Relaxed structures: PtNb2Se6

One point defect at a time was put into PtNb2Se6: Se vacancy (site 1 of 3); Se vacancy (site 3 of 3); O interstitial. The perfect cell has 27 atoms. Its lattice was held, and the atoms relaxed.

PtNb2Se6 (C2/m), relaxed in rVV10:
{"group": "C2/m", "cell": {"a": 12.7, "b": 3.424, "c": 10.625, "beta": 116.64}, "sites": [["Nb", "4i", 0.178, 0.5, 0.2877], ["Pt", "2a", 0, 0, 0], ["Se", "4i", 0.0038, 0, 0.2379], ["Se", "4i", 0.159, 0.5, 0.5403], ["Se", "4i", 0.2202, 0, 0.126]]}

A neutral Se vacancy (site 1 of 3) in PtNb2Se6 (C2/m), 27-atom cell, relaxed in r2SCAN+D3(BJ):
26
Lattice="6.2722 -5.0767 0.2105 6.2722 5.0767 0.2105 -4.9701 0 9.1689" pbc="T T T"
Pt 6.29 -4.94 0.214
Pt 6.29 1.556 0.214
Pt 6.297 -1.692 0.303
Se 2.133 -0.021 1.234
Se 8.405 1.713 1.444
Se 8.37 -1.692 1.489
Se 5.138 -4.946 2.376
Se 5.138 1.562 2.376
Nb 0.781 -1.692 2.704
Nb 0.856 1.626 2.714
Nb 7.128 0.066 2.924
Se 1.998 -3.346 4.334
Se 1.998 -0.039 4.334
Se 1.941 3.384 4.324
Se 5.603 -3.361 5.196
Se 5.603 -0.024 5.196
Se 5.553 3.384 5.239
Nb 0.462 0.005 6.649
Nb 6.771 -1.692 6.874
Nb 6.735 1.687 6.86
Se 2.369 -1.692 7.205
Se 2.412 1.674 7.182
Se 8.684 0.018 7.392
Se -0.777 -1.692 8.23
Se -0.806 1.693 8.154
Se 5.466 -0.001 8.365

A neutral Se vacancy (site 1 of 3) in PtNb2Se6 (C2/m), 27-atom cell, relaxed in rVV10:
26
Lattice="6.3468 -5.1357 0.1965 6.3468 5.1357 0.1965 -5.0557 0 9.3452" pbc="T T T"
Pt 6.365 -4.982 0.197
Pt 6.365 1.559 0.197
Pt 6.371 -1.712 0.328
Se 2.179 -0.021 1.262
Se 8.513 -1.712 1.504
Se 8.526 1.733 1.458
Se 5.178 -4.999 2.399
Se 5.178 1.576 2.399
Nb 0.78 -1.712 2.745
Nb 0.856 1.65 2.742
Nb 7.202 0.062 2.939
Se 2.017 -3.387 4.41
Se 2.017 -0.037 4.41
Se 1.966 3.424 4.398
Se 5.643 -3.398 5.258
Se 5.643 -0.026 5.258
Se 5.58 3.424 5.314
Nb 0.446 0.008 6.772
Nb 6.833 -1.712 6.977
Nb 6.792 1.704 6.968
Se 2.384 -1.712 7.336
Se 2.435 1.692 7.301
Se 8.782 0.02 7.498
Se -0.864 1.716 8.285
Se -0.825 -1.712 8.382
Se 5.483 -0.004 8.482

A neutral Se vacancy (site 3 of 3) in PtNb2Se6 (C2/m), 27-atom cell, relaxed in r2SCAN+D3(BJ):
26
Lattice="6.2722 -5.0767 0.2105 6.2722 5.0767 0.2105 -4.9701 0 9.1689" pbc="T T T"
Pt 0.023 0 0.104
Se 8.393 -1.677 1.423
Se 8.393 1.677 1.423
Se 2.088 0 1.493
Se -1.179 0 2.235
Se 5.093 -1.63 2.325
Se 5.093 1.63 2.325
Nb 6.922 -3.254 2.853
Nb 7.094 0 2.916
Nb 6.922 3.254 2.853
Se 2.003 -3.32 4.297
Se 2.003 3.32 4.297
Se -0.548 -1.653 5.003
Se -0.548 1.653 5.003
Se 5.622 0 5.263
Nb 0.456 0 6.695
Nb 6.807 -1.697 6.892
Nb 6.807 1.697 6.892
Se 2.425 -1.657 7.142
Se -3.83 0 7.065
Se 2.425 1.657 7.142
Se -0.829 -1.702 8.155
Se -0.829 1.702 8.155
Se 5.523 0 8.402
Pt 1.313 -1.682 9.349
Pt 1.313 1.682 9.349

A neutral Se vacancy (site 3 of 3) in PtNb2Se6 (C2/m), 27-atom cell, relaxed in rVV10:
26
Lattice="6.3468 -5.1357 0.1965 6.3468 5.1357 0.1965 -5.0557 0 9.3452" pbc="T T T"
Pt 0.029 0 0.115
Se 8.512 -1.696 1.434
Se 8.512 1.696 1.434
Se 2.138 0 1.541
Se 5.134 -1.65 2.349
Se -1.212 0 2.281
Se 5.134 1.65 2.349
Nb 7 -3.292 2.881
Nb 7.17 0 2.943
Nb 7 3.292 2.881
Se 2.034 -3.356 4.374
Se 2.034 3.356 4.374
Se -0.584 -1.673 5.085
Se -0.584 1.673 5.085
Se 5.663 0 5.339
Nb 0.437 0 6.808
Nb 6.866 -1.721 6.999
Nb 6.866 1.721 6.999
Se -3.883 0 7.21
Se 2.448 -1.674 7.256
Se 2.448 1.674 7.256
Se -0.889 -1.724 8.287
Se -0.889 1.724 8.287
Se 5.549 0 8.531
Pt 1.302 -1.709 9.507
Pt 1.302 1.709 9.507

A neutral O interstitial in PtNb2Se6 (C2/m), 27-atom cell, relaxed in r2SCAN+D3(BJ):
28
Lattice="6.2722 -5.0767 0.2105 6.2722 5.0767 0.2105 -4.9701 0 9.1689" pbc="T T T"
Pt 6.25 -1.779 0.302
Pt 6.25 1.733 0.302
Se 1.947 -0.023 0.893
Se 8.416 -1.728 1.44
Se 8.416 1.682 1.44
Se 11.349 -0.023 2.406
Se 5.111 -1.7 2.477
Se 5.111 1.653 2.477
Nb 0.754 -1.697 2.566
Nb 0.754 1.651 2.566
Nb 7.099 -0.023 2.894
O 1.622 -0.023 3.476
Se 1.959 -3.322 4.284
Se 1.959 3.276 4.284
Se -0.569 -1.635 5.02
Se -0.569 1.589 5.02
Se 2.474 -0.023 5.087
Se 5.698 -0.023 5.159
Nb 6.756 -1.694 6.821
Nb 0.514 -0.023 6.78
Nb 6.756 1.648 6.821
Se 8.686 -0.023 7.236
Se 2.409 -1.799 7.328
Se 2.409 1.753 7.328
Se 5.275 -0.023 8.149
Se -0.8 -1.762 8.18
Se -0.8 1.716 8.18
Pt 7.42 -0.023 9.336

A neutral O interstitial in PtNb2Se6 (C2/m), 27-atom cell, relaxed in rVV10:
28
Lattice="6.3468 -5.1357 0.1965 6.3468 5.1357 0.1965 -5.0557 0 9.3452" pbc="T T T"
Pt 6.326 -1.797 0.295
Pt 6.326 1.75 0.295
Se 1.99 -0.023 0.905
Se 8.541 -1.747 1.458
Se 8.541 1.701 1.458
Se 11.47 -0.023 2.406
Se 5.152 -1.721 2.508
Se 5.152 1.674 2.508
Nb 0.758 -1.719 2.606
Nb 0.758 1.672 2.606
Nb 7.177 -0.023 2.921
O 1.632 -0.023 3.519
Se 1.986 -3.359 4.364
Se 1.986 3.313 4.364
Se -0.616 -1.656 5.107
Se -0.616 1.61 5.107
Se 2.497 -0.023 5.188
Se 5.739 -0.023 5.223
Nb 6.817 -1.71 6.926
Nb 0.497 -0.023 6.9
Nb 6.817 1.663 6.926
Se 8.788 -0.023 7.332
Se 2.428 -1.83 7.457
Se 2.428 1.783 7.457
Se -0.851 -1.781 8.316
Se 5.289 -0.023 8.263
Se -0.851 1.734 8.316
Pt 7.484 -0.023 9.47
